Relaxed structures from a DFT study of Ta at the coincidence interface of Mo(110) with Ta-terminated WC-type TaN(0001)

They can include metastable forms and reference structures, such as a clean host or a free molecule. Learned potentials proposed many of the starting structures, and made any amorphous part.

A periodic cell (Mo89N42Ta57), relaxed in r2SCAN with the first 43 atoms held:
188
Lattice="0 7.7175 0 -13.6428 0 0 -0.8689 -1.413 24.5561" pbc="T T T"
Mo -1.758 2.197 0.004
N -2.921 0.584 20.647
N -0.978 2.755 20.648
N -3.889 3.339 20.65
N -1.952 5.534 20.647
N -7.773 -1.166 20.66
N -10.701 -0.664 20.681
N -13.643 -0.034 20.654
N -5.828 1.098 20.654
N -8.746 1.564 20.668
N -11.68 2.104 20.679
N -6.8 3.826 20.656
N -9.723 4.302 20.677
N -12.662 4.89 20.669
N -4.857 6.083 20.653
Ta -3.247 -0.994 22.13
Ta -6.16 -0.54 22.134
Ta -9.056 -0.163 22.14
Ta -11.999 0.39 22.127
Ta -1.297 1.133 22.113
Ta -4.219 1.757 22.135
Ta -7.124 2.152 22.134
Ta -10.029 2.562 22.143
Ta -12.984 3.204 22.12
Ta -2.275 3.939 22.121
Ta -5.192 4.478 22.135
Ta -8.088 4.849 22.136
Ta -11.01 5.319 22.138
Ta -13.963 6.031 22.116
Mo -5.319 0.777 24.472
Mo -13.533 0.854 24.507
Mo -8.064 0.914 24.455
Mo -10.793 0.975 24.521
Mo -3.522 3.332 24.538
Mo -14.448 3.413 24.513
Mo -6.231 3.389 24.458
Mo -11.696 3.512 24.545
Mo -8.98 3.528 24.464
Mo -4.416 5.9 24.501
Mo -12.614 6.034 24.532
Mo -7.147 6.01 24.453
Mo -1.721 5.962 24.546
Mo -9.89 6.125 24.488
Mo -8.101 1.011 2.145
Mo -5.385 0.982 2.136
Mo -6.291 3.565 2.133
Mo -7.196 6.149 2.135
Mo -4.48 6.119 2.149
Mo -13.561 0.985 2.214
Mo -10.834 1.015 2.181
Mo -2.659 0.965 2.178
Mo -3.57 3.541 2.164
Mo -0.827 3.545 2.2
Mo -11.746 3.581 2.199
Mo -9.008 3.587 2.156
Mo -12.655 6.142 2.214
Mo -1.74 6.111 2.186
Mo -9.918 6.161 2.17
Mo -12.649 2.28 4.406
Mo -9.917 2.288 4.401
Mo -7.204 2.285 4.382
Mo -4.483 2.27 4.384
Mo -1.75 2.273 4.402
Mo -5.389 4.846 4.379
Mo -2.662 4.84 4.394
Mo -13.564 4.851 4.407
Mo -10.824 4.856 4.406
Mo -8.105 4.86 4.39
Mo -11.734 7.426 4.406
Mo -9.013 7.436 4.393
Mo -6.297 7.425 4.377
Mo -3.57 7.41 4.384
Mo -0.838 7.422 4.406
Mo -13.556 0.99 6.624
Mo -10.831 1.004 6.639
Mo -8.11 0.994 6.643
Mo -5.382 0.993 6.615
Mo -2.661 0.992 6.614
Mo -11.736 3.57 6.635
Mo -9.017 3.568 6.646
Mo -6.296 3.558 6.635
Mo -3.568 3.561 6.615
Mo -0.831 3.565 6.622
Mo -12.645 6.14 6.628
Mo -9.923 6.143 6.644
Mo -7.208 6.126 6.625
Mo -4.48 6.127 6.622
Mo -1.746 6.133 6.616
Mo -3.54 -0.322 8.841
Mo -0.837 -0.295 8.81
Mo -12.659 2.298 8.845
Mo -1.737 2.27 8.815
Mo -2.645 4.826 8.832
Mo -13.568 4.864 8.826
Mo -11.738 -0.27 8.862
Mo -9.035 -0.279 8.894
Ta -6.292 -0.312 8.884
Mo -9.921 2.3 8.888
Mo -7.209 2.286 8.897
Mo -4.476 2.252 8.85
Mo -5.377 4.808 8.864
Mo -10.828 4.869 8.873
Mo -8.104 4.852 8.9
Mo -2.663 0.933 11.032
Mo -3.565 3.471 11.034
Mo -12.648 6.199 11.041
Mo -5.349 0.889 11.121
Mo -13.568 1.003 11.064
Mo -8.098 1.002 11.138
Mo -10.844 1.11 11.095
Mo -6.267 3.483 11.126
Mo -9.022 3.621 11.134
Mo -0.84 3.554 11.085
Mo -11.743 3.665 11.059
Mo -4.466 6.023 11.066
Mo -7.191 6.09 11.147
Mo -1.75 6.108 11.068
Mo -9.934 6.233 11.122
Ta -6.17 -0.502 13.463
Ta -9.063 -0.13 13.459
Ta -11.991 0.365 13.459
Ta -1.298 1.097 13.477
Ta -4.223 1.77 13.461
Ta -7.135 2.192 13.464
Ta -10.03 2.581 13.453
Ta -12.981 3.164 13.47
Ta -2.276 3.915 13.477
Ta -5.198 4.505 13.46
Ta -8.096 4.884 13.46
Ta -11.006 5.316 13.451
Ta -13.964 5.985 13.474
Ta -3.254 6.715 13.467
N -10.7 -0.663 14.916
N -13.639 -0.055 14.928
N -2.926 0.581 14.946
N -5.831 1.112 14.943
N -8.748 1.579 14.935
N -11.678 2.094 14.912
N -0.977 2.739 14.941
N -3.894 3.343 14.947
N -6.801 3.842 14.942
N -9.723 4.312 14.925
N -12.657 4.87 14.916
N -1.953 5.525 14.945
N -4.861 6.092 14.944
N -7.775 6.569 14.94
Ta -12.009 0.478 16.349
Ta -11.034 5.433 16.349
Ta -6.163 -0.565 16.357
Ta -9.085 -0.065 16.354
Ta -1.292 1.08 16.355
Ta -4.216 1.657 16.357
Ta -7.136 2.174 16.356
Ta -10.059 2.68 16.351
Ta -12.983 3.248 16.351
Ta -2.267 3.851 16.358
Ta -5.19 4.408 16.357
Ta -8.11 4.912 16.355
Ta -13.958 6.022 16.353
Ta -3.242 6.617 16.357
N -10.708 -0.623 17.797
N -13.632 -0.041 17.794
N -2.915 0.549 17.796
N -5.835 1.085 17.799
N -8.758 1.593 17.799
N -11.682 2.138 17.796
N -0.964 2.732 17.795
N -3.889 3.307 17.798
N -6.809 3.827 17.799
N -9.733 4.34 17.798
N -12.657 4.906 17.795
N -1.94 5.502 17.796
N -4.862 6.058 17.798
N -7.784 6.568 17.799
Ta -3.241 -1.1 19.238
Ta -6.162 -0.572 19.241
Ta -9.085 -0.071 19.244
Ta -12.008 0.482 19.241
Ta -1.292 1.085 19.235
Ta -4.215 1.655 19.239
Ta -7.136 2.167 19.241
Ta -10.059 2.678 19.245
Ta -12.983 3.254 19.239
Ta -2.267 3.854 19.236
Ta -5.189 4.403 19.24
Ta -8.11 4.905 19.243
Ta -11.034 5.435 19.244
Ta -13.959 6.029 19.237

A periodic cell (Mo89N42Ta57), relaxed in r2SCAN with the first 43 atoms held:
188
Lattice="0 7.7175 0 -13.6428 0 0 -0.8689 -1.413 24.5561" pbc="T T T"
Mo -1.758 2.197 0.004
N -2.921 0.584 20.647
N -0.978 2.755 20.648
N -3.889 3.339 20.65
N -1.952 5.534 20.647
N -7.773 -1.166 20.66
N -10.701 -0.664 20.681
N -13.643 -0.034 20.654
N -5.828 1.098 20.654
N -8.746 1.564 20.668
N -11.68 2.104 20.679
N -6.8 3.826 20.656
N -9.723 4.302 20.677
N -12.662 4.89 20.669
N -4.857 6.083 20.653
Ta -3.247 -0.994 22.13
Ta -6.16 -0.54 22.134
Ta -9.056 -0.163 22.14
Ta -11.999 0.39 22.127
Ta -1.297 1.133 22.113
Ta -4.219 1.757 22.135
Ta -7.124 2.152 22.134
Ta -10.029 2.562 22.143
Ta -12.984 3.204 22.12
Ta -2.275 3.939 22.121
Ta -5.192 4.478 22.135
Ta -8.088 4.849 22.136
Ta -11.01 5.319 22.138
Ta -13.963 6.031 22.116
Mo -5.319 0.777 24.472
Mo -13.533 0.854 24.507
Mo -8.064 0.914 24.455
Mo -10.793 0.975 24.521
Mo -3.522 3.332 24.538
Mo -14.448 3.413 24.513
Mo -6.231 3.389 24.458
Mo -11.696 3.512 24.545
Mo -8.98 3.528 24.464
Mo -4.416 5.9 24.501
Mo -12.614 6.034 24.532
Mo -7.147 6.01 24.453
Mo -1.721 5.962 24.546
Mo -9.89 6.125 24.488
Mo -8.101 1.013 2.144
Mo -5.387 0.983 2.136
Mo -6.291 3.567 2.13
Mo -7.197 6.15 2.136
Mo -4.481 6.12 2.149
Mo -13.564 0.985 2.213
Mo -10.835 1.015 2.184
Mo -2.66 0.967 2.177
Mo -3.574 3.541 2.165
Mo -0.827 3.547 2.202
Mo -11.748 3.581 2.2
Mo -9.008 3.588 2.158
Mo -12.657 6.143 2.214
Mo -1.744 6.112 2.186
Mo -9.92 6.162 2.169
Mo -12.651 2.283 4.409
Mo -9.916 2.287 4.399
Mo -7.204 2.284 4.383
Mo -4.485 2.273 4.381
Mo -1.755 2.277 4.402
Mo -5.393 4.85 4.381
Mo -2.665 4.844 4.393
Mo -13.571 4.855 4.405
Mo -10.825 4.857 4.402
Mo -8.105 4.858 4.386
Mo -11.739 7.429 4.404
Mo -9.013 7.434 4.397
Mo -6.299 7.426 4.382
Mo -3.576 7.415 4.385
Mo -0.842 7.427 4.406
Mo -13.567 0.993 6.62
Mo -10.831 1.006 6.638
Mo -8.106 1 6.644
Mo -5.392 0.988 6.632
Mo -2.669 0.992 6.617
Mo -11.746 3.564 6.617
Mo -9.014 3.574 6.646
Mo -6.296 3.561 6.636
Mo -3.579 3.564 6.618
Mo -0.839 3.565 6.619
Mo -12.651 6.144 6.625
Mo -7.201 6.142 6.641
Mo -4.485 6.13 6.624
Mo -1.758 6.142 6.615
Mo -9.915 6.16 6.627
Mo -3.571 -0.319 8.842
Mo -0.844 -0.288 8.813
Mo -12.664 2.303 8.847
Mo -4.48 2.258 8.849
Mo -1.749 2.267 8.813
Mo -2.652 4.833 8.829
Mo -13.598 4.87 8.824
Mo -9.013 -0.27 8.897
Mo -6.294 -0.301 8.878
Mo -11.756 -0.243 8.86
Mo -9.91 2.288 8.888
Mo -7.197 2.274 8.894
Mo -5.394 4.832 8.863
Ta -10.833 4.883 8.877
Mo -8.084 4.859 8.897
Mo -2.675 0.939 11.031
Mo -3.578 3.481 11.028
Mo -12.649 6.207 11.046
Mo -5.366 0.892 11.097
Mo -13.579 1.012 11.067
Mo -8.094 1.012 11.137
Mo -10.845 1.12 11.098
Mo -6.267 3.489 11.124
Mo -9.015 3.632 11.134
Mo -0.853 3.559 11.086
Mo -11.762 3.675 11.084
Mo -4.472 6.031 11.058
Mo -7.181 6.109 11.133
Mo -1.764 6.117 11.072
Mo -9.93 6.256 11.134
Ta -6.165 -0.501 13.46
Ta -9.057 -0.132 13.457
Ta -11.987 0.361 13.457
Ta -1.299 1.088 13.476
Ta -4.221 1.766 13.46
Ta -7.13 2.195 13.462
Ta -10.024 2.581 13.455
Ta -12.976 3.152 13.471
Ta -2.273 3.905 13.477
Ta -5.193 4.506 13.459
Ta -8.092 4.887 13.462
Ta -11.003 5.314 13.454
Ta -13.96 5.976 13.472
Ta -3.25 6.707 13.468
N -10.696 -0.665 14.916
N -13.637 -0.061 14.926
N -2.924 0.577 14.945
N -5.828 1.111 14.942
N -8.744 1.578 14.935
N -11.673 2.091 14.912
N -0.974 2.733 14.941
N -3.892 3.34 14.946
N -6.799 3.841 14.942
N -9.719 4.311 14.925
N -12.654 4.865 14.915
N -1.951 5.52 14.944
N -4.859 6.09 14.944
N -7.771 6.567 14.94
Ta -12.007 0.475 16.349
Ta -11.032 5.431 16.349
Ta -6.161 -0.567 16.356
Ta -9.082 -0.067 16.353
Ta -1.29 1.077 16.354
Ta -4.215 1.655 16.356
Ta -7.134 2.173 16.356
Ta -10.057 2.678 16.351
Ta -12.981 3.245 16.352
Ta -2.266 3.848 16.357
Ta -5.188 4.406 16.356
Ta -8.108 4.911 16.355
Ta -13.957 6.019 16.352
Ta -3.24 6.614 16.357
N -10.706 -0.625 17.797
N -13.631 -0.043 17.794
N -2.914 0.547 17.796
N -5.834 1.084 17.799
N -8.757 1.592 17.799
N -11.681 2.136 17.796
N -0.963 2.73 17.795
N -3.888 3.305 17.797
N -6.807 3.826 17.799
N -9.732 4.339 17.799
N -12.656 4.904 17.794
N -1.938 5.5 17.796
N -4.861 6.056 17.798
N -7.782 6.567 17.799
Ta -3.241 -1.101 19.238
Ta -6.161 -0.572 19.241
Ta -9.084 -0.071 19.244
Ta -12.007 0.481 19.241
Ta -1.291 1.084 19.234
Ta -4.215 1.654 19.239
Ta -7.135 2.166 19.241
Ta -10.059 2.677 19.246
Ta -12.982 3.253 19.239
Ta -2.266 3.853 19.236
Ta -5.188 4.403 19.24
Ta -8.109 4.905 19.243
Ta -11.033 5.434 19.244
Ta -13.958 6.028 19.237

A periodic cell (Mo89N42Ta57), relaxed in r2SCAN with the first 43 atoms held:
188
Lattice="0 7.7175 0 -13.6428 0 0 -0.8689 -1.413 24.5561" pbc="T T T"
Mo -1.758 2.197 0.004
N -2.921 0.584 20.647
N -0.978 2.755 20.648
N -3.889 3.339 20.65
N -1.952 5.534 20.647
N -7.773 -1.166 20.66
N -10.701 -0.664 20.681
N -13.643 -0.034 20.654
N -5.828 1.098 20.654
N -8.746 1.564 20.668
N -11.68 2.104 20.679
N -6.8 3.826 20.656
N -9.723 4.302 20.677
N -12.662 4.89 20.669
N -4.857 6.083 20.653
Ta -3.247 -0.994 22.13
Ta -6.16 -0.54 22.134
Ta -9.056 -0.163 22.14
Ta -11.999 0.39 22.127
Ta -1.297 1.133 22.113
Ta -4.219 1.757 22.135
Ta -7.124 2.152 22.134
Ta -10.029 2.562 22.143
Ta -12.984 3.204 22.12
Ta -2.275 3.939 22.121
Ta -5.192 4.478 22.135
Ta -8.088 4.849 22.136
Ta -11.01 5.319 22.138
Ta -13.963 6.031 22.116
Mo -5.319 0.777 24.472
Mo -13.533 0.854 24.507
Mo -8.064 0.914 24.455
Mo -10.793 0.975 24.521
Mo -3.522 3.332 24.538
Mo -14.448 3.413 24.513
Mo -6.231 3.389 24.458
Mo -11.696 3.512 24.545
Mo -8.98 3.528 24.464
Mo -4.416 5.9 24.501
Mo -12.614 6.034 24.532
Mo -7.147 6.01 24.453
Mo -1.721 5.962 24.546
Mo -9.89 6.125 24.488
Mo -8.101 1.013 2.144
Mo -5.387 0.985 2.135
Mo -6.291 3.568 2.131
Mo -4.481 6.122 2.149
Mo -7.197 6.151 2.134
Mo -13.562 0.988 2.213
Mo -10.834 1.017 2.182
Mo -2.659 0.968 2.177
Mo -3.572 3.543 2.165
Mo -0.827 3.548 2.201
Mo -11.747 3.583 2.199
Mo -9.008 3.59 2.158
Mo -12.656 6.145 2.215
Mo -1.741 6.113 2.186
Mo -9.919 6.164 2.167
Mo -12.649 2.284 4.406
Mo -9.917 2.291 4.399
Mo -7.204 2.288 4.381
Mo -4.484 2.276 4.381
Mo -1.753 2.279 4.402
Mo -2.665 4.847 4.394
Mo -13.567 4.856 4.407
Mo -10.825 4.86 4.405
Mo -8.107 4.863 4.386
Mo -5.394 4.853 4.378
Mo -11.734 7.43 4.403
Mo -9.012 7.437 4.393
Mo -6.299 7.43 4.379
Mo -3.575 7.417 4.383
Mo -0.84 7.428 4.408
Mo -13.556 0.996 6.619
Mo -10.829 1.008 6.639
Mo -8.108 1 6.642
Mo -5.393 0.992 6.628
Mo -2.667 1 6.618
Mo -11.734 3.575 6.629
Mo -9.014 3.577 6.644
Mo -6.299 3.567 6.635
Mo -3.581 3.571 6.613
Mo -0.835 3.571 6.615
Mo -12.648 6.145 6.627
Mo -7.205 6.144 6.64
Mo -4.485 6.138 6.62
Mo -1.756 6.146 6.615
Mo -9.921 6.151 6.644
Mo -3.573 -0.311 8.835
Mo -0.838 -0.283 8.805
Mo -12.657 2.311 8.843
Mo -4.487 2.261 8.842
Mo -1.752 2.268 8.797
Mo -2.655 4.84 8.824
Mo -13.565 4.885 8.808
Mo -11.736 -0.261 8.857
Mo -9.011 -0.271 8.891
Mo -6.297 -0.302 8.875
Mo -9.913 2.302 8.877
Mo -7.202 2.281 8.888
Mo -5.395 4.841 8.855
Mo -10.821 4.885 8.866
Mo -8.106 4.862 8.894
Mo -2.675 0.961 11.03
Mo -3.602 3.496 11.028
Mo -12.645 6.21 11.041
Mo -5.373 0.896 11.091
Mo -13.553 0.983 11.061
Mo -8.097 1.011 11.131
Mo -10.834 1.113 11.089
Mo -6.275 3.495 11.116
Mo -9.018 3.631 11.13
Ta -0.834 3.574 11.083
Mo -11.717 3.668 11.056
Mo -4.478 6.043 11.057
Mo -7.187 6.108 11.127
Mo -9.926 6.243 11.117
Mo -1.773 6.164 11.068
Ta -11 5.317 13.45
Ta -6.166 -0.5 13.46
Ta -9.056 -0.13 13.457
Ta -11.984 0.363 13.458
Ta -1.294 1.095 13.473
Ta -4.225 1.759 13.461
Ta -7.131 2.193 13.461
Ta -10.022 2.579 13.454
Ta -12.97 3.147 13.481
Ta -2.293 3.895 13.489
Ta -5.202 4.507 13.46
Ta -8.094 4.887 13.459
Ta -13.96 5.974 13.467
Ta -3.252 6.706 13.469
N -10.695 -0.666 14.915
N -13.637 -0.063 14.922
N -2.926 0.575 14.945
N -5.83 1.11 14.943
N -8.743 1.577 14.935
N -11.67 2.09 14.915
N -0.975 2.73 14.946
N -3.897 3.337 14.948
N -6.801 3.84 14.942
N -9.719 4.31 14.924
N -12.655 4.866 14.915
N -1.951 5.52 14.941
N -4.862 6.088 14.944
N -7.772 6.567 14.939
Ta -12.006 0.474 16.349
Ta -11.032 5.431 16.348
Ta -6.162 -0.568 16.356
Ta -9.082 -0.067 16.353
Ta -1.29 1.075 16.354
Ta -4.215 1.653 16.357
Ta -7.135 2.172 16.356
Ta -10.057 2.678 16.352
Ta -12.981 3.244 16.354
Ta -2.266 3.847 16.359
Ta -5.189 4.405 16.357
Ta -8.109 4.911 16.355
Ta -13.957 6.018 16.35
Ta -3.241 6.613 16.356
N -10.707 -0.625 17.796
N -13.631 -0.044 17.793
N -2.914 0.546 17.796
N -5.835 1.084 17.799
N -8.757 1.591 17.8
N -11.68 2.136 17.796
N -0.963 2.729 17.796
N -3.889 3.304 17.798
N -6.808 3.825 17.799
N -9.732 4.339 17.798
N -12.656 4.904 17.794
N -1.938 5.5 17.795
N -4.861 6.056 17.798
N -7.782 6.566 17.799
Ta -3.241 -1.102 19.238
Ta -6.161 -0.573 19.241
Ta -9.084 -0.071 19.244
Ta -12.008 0.481 19.241
Ta -1.291 1.084 19.235
Ta -4.215 1.654 19.239
Ta -7.135 2.166 19.242
Ta -10.059 2.677 19.246
Ta -12.982 3.253 19.24
Ta -2.267 3.853 19.236
Ta -5.188 4.402 19.24
Ta -8.109 4.904 19.243
Ta -11.034 5.433 19.244
Ta -13.958 6.028 19.236

A periodic cell (Mo89N42Ta57), relaxed in r2SCAN with the first 43 atoms held:
188
Lattice="0 7.7175 0 -13.6428 0 0 -0.8689 -1.413 24.5561" pbc="T T T"
Mo -1.758 2.197 0.004
N -2.921 0.584 20.647
N -0.978 2.755 20.648
N -3.889 3.339 20.65
N -1.952 5.534 20.647
N -7.773 -1.166 20.66
N -10.701 -0.664 20.681
N -13.643 -0.034 20.654
N -5.828 1.098 20.654
N -8.746 1.564 20.668
N -11.68 2.104 20.679
N -6.8 3.826 20.656
N -9.723 4.302 20.677
N -12.662 4.89 20.669
N -4.857 6.083 20.653
Ta -3.247 -0.994 22.13
Ta -6.16 -0.54 22.134
Ta -9.056 -0.163 22.14
Ta -11.999 0.39 22.127
Ta -1.297 1.133 22.113
Ta -4.219 1.757 22.135
Ta -7.124 2.152 22.134
Ta -10.029 2.562 22.143
Ta -12.984 3.204 22.12
Ta -2.275 3.939 22.121
Ta -5.192 4.478 22.135
Ta -8.088 4.849 22.136
Ta -11.01 5.319 22.138
Ta -13.963 6.031 22.116
Mo -5.319 0.777 24.472
Mo -13.533 0.854 24.507
Mo -8.064 0.914 24.455
Mo -10.793 0.975 24.521
Mo -3.522 3.332 24.538
Mo -14.448 3.413 24.513
Mo -6.231 3.389 24.458
Mo -11.696 3.512 24.545
Mo -8.98 3.528 24.464
Mo -4.416 5.9 24.501
Mo -12.614 6.034 24.532
Mo -7.147 6.01 24.453
Mo -1.721 5.962 24.546
Mo -9.89 6.125 24.488
Mo -8.098 1.009 2.142
Mo -5.384 0.979 2.135
Mo -6.289 3.563 2.13
Mo -7.194 6.146 2.135
Mo -13.56 0.982 2.213
Mo -10.832 1.012 2.182
Mo -2.657 0.963 2.178
Mo -3.571 3.538 2.164
Mo -0.825 3.543 2.201
Mo -11.746 3.578 2.198
Mo -9.006 3.584 2.157
Mo -12.655 6.139 2.215
Mo -4.478 6.117 2.15
Mo -1.74 6.109 2.186
Mo -9.917 6.159 2.167
Mo -12.646 2.274 4.409
Mo -9.912 2.282 4.397
Mo -7.198 2.278 4.381
Mo -4.48 2.267 4.381
Mo -1.751 2.269 4.4
Mo -13.564 4.846 4.407
Mo -5.388 4.843 4.38
Mo -2.659 4.836 4.396
Mo -10.82 4.85 4.404
Mo -8.101 4.854 4.385
Mo -11.732 7.42 4.405
Mo -9.008 7.427 4.396
Mo -6.294 7.42 4.379
Mo -3.571 7.408 4.385
Mo -0.837 7.418 4.407
Mo -13.559 0.986 6.619
Mo -10.823 0.991 6.64
Mo -8.101 0.986 6.641
Mo -5.386 0.977 6.631
Mo -2.661 0.983 6.617
Mo -11.729 3.561 6.627
Mo -9.008 3.562 6.643
Mo -6.29 3.551 6.636
Mo -3.571 3.552 6.618
Mo -0.828 3.558 6.624
Mo -12.642 6.132 6.621
Mo -9.91 6.136 6.637
Mo -7.196 6.128 6.64
Mo -4.478 6.122 6.623
Mo -1.75 6.131 6.616
Mo -11.727 -0.265 8.834
Mo -3.562 -0.329 8.84
Mo -0.828 -0.306 8.814
Mo -12.653 2.289 8.838
Mo -1.742 2.254 8.812
Mo -13.571 4.845 8.808
Mo -2.65 4.818 8.828
Mo -8.997 -0.287 8.884
Mo -6.288 -0.32 8.878
Mo -4.475 2.241 8.85
Mo -9.901 2.287 8.873
Mo -7.191 2.264 8.89
Mo -8.092 4.841 8.888
Mo -5.384 4.821 8.862
Mo -10.819 4.864 8.868
Mo -2.668 0.923 11.031
Mo -3.573 3.459 11.028
Mo -11.714 3.613 11.044
Mo -5.36 0.874 11.099
Mo -13.57 1.021 11.067
Mo -8.087 0.998 11.131
Mo -10.828 1.091 11.079
Mo -6.263 3.479 11.121
Mo -0.835 3.544 11.08
Mo -9.003 3.612 11.125
Mo -4.466 6.015 11.061
Mo -7.179 6.093 11.13
Mo -1.77 6.098 11.072
Ta -12.629 6.17 11.063
Mo -9.895 6.214 11.104
Ta -6.169 -0.503 13.46
Ta -9.06 -0.128 13.455
Ta -11.992 0.387 13.459
Ta -1.302 1.106 13.477
Ta -4.228 1.774 13.46
Ta -7.131 2.192 13.461
Ta -10.028 2.583 13.452
Ta -12.991 3.194 13.468
Ta -2.285 3.917 13.476
Ta -5.2 4.506 13.459
Ta -8.093 4.883 13.46
Ta -11.007 5.317 13.453
Ta -14.001 5.999 13.497
Ta -3.266 6.724 13.469
N -10.704 -0.659 14.911
N -13.643 -0.045 14.932
N -2.93 0.585 14.945
N -5.833 1.113 14.942
N -8.748 1.58 14.931
N -11.683 2.101 14.907
N -0.981 2.745 14.94
N -3.898 3.345 14.948
N -6.803 3.842 14.941
N -9.724 4.315 14.922
N -12.661 4.879 14.923
N -4.865 6.093 14.945
N -7.776 6.569 14.937
N -1.961 5.529 14.95
Ta -12.011 0.482 16.349
Ta -10.061 2.683 16.349
Ta -11.036 5.437 16.349
Ta -6.166 -0.564 16.356
Ta -9.087 -0.063 16.351
Ta -1.295 1.084 16.356
Ta -4.219 1.659 16.357
Ta -7.139 2.175 16.355
Ta -12.986 3.252 16.352
Ta -2.271 3.854 16.359
Ta -5.193 4.41 16.357
Ta -8.112 4.913 16.354
Ta -13.96 6.027 16.358
Ta -3.246 6.619 16.358
N -10.709 -0.621 17.796
N -13.634 -0.037 17.795
N -2.917 0.551 17.797
N -5.837 1.086 17.798
N -8.76 1.594 17.798
N -11.684 2.141 17.795
N -0.966 2.735 17.796
N -3.891 3.308 17.798
N -6.811 3.828 17.799
N -9.735 4.342 17.797
N -12.659 4.908 17.796
N -1.942 5.504 17.797
N -4.865 6.059 17.799
N -7.785 6.569 17.798
Ta -3.243 -1.099 19.238
Ta -6.163 -0.571 19.241
Ta -9.085 -0.07 19.244
Ta -12.009 0.484 19.241
Ta -1.292 1.086 19.235
Ta -4.217 1.656 19.239
Ta -7.137 2.167 19.241
Ta -10.06 2.679 19.245
Ta -12.983 3.256 19.24
Ta -2.268 3.855 19.237
Ta -5.19 4.404 19.24
Ta -8.111 4.906 19.242
Ta -11.035 5.436 19.244
Ta -13.96 6.03 19.238
